Relaxed structures from a DFT study of the gas-phase ligand exchange InCl3 + AlI3 → InCl2I + AlClI2

They can include metastable forms and fragments. Learned potentials proposed many of the starting structures.

A free molecule (2 Cl, 1 I and 1 In atoms, singlet), relaxed in ωB97X-D3(BJ):
4
pbc="F F F"
In -0.014 0.038 0.002
Cl -2.194 0.552 -0.488
Cl 1.385 1.809 0.403
I 0.823 -2.399 0.084

The products' complex (1 Al, 3 Cl, 3 I and 1 In atoms, singlet), relaxed in ωB97X-D3(BJ):
8
pbc="F F F"
In -0.605 -1.297 -0.986
Cl 0.275 0.43 2.784
Cl -0.508 -1.497 -3.273
Cl 1.625 -0.267 -0.355
Al 0.57 1.25 0.889
I -1.138 -3.195 0.681
I 1.523 3.469 0.59
I -1.742 1.108 -0.33

An intermediate (1 Al, 3 Cl, 3 I and 1 In atoms, singlet), relaxed in ωB97X-D3(BJ):
8
pbc="F F F"
In 0.614 1.172 -1.139
Cl -1.122 1.438 -2.607
Cl 2.733 1.958 -1.519
Cl 0.832 -1.291 -0.681
Al -0.511 -1.092 1.1
I -0.15 1.491 1.453
I 0.421 -2.278 3.013
I -2.818 -1.398 0.381
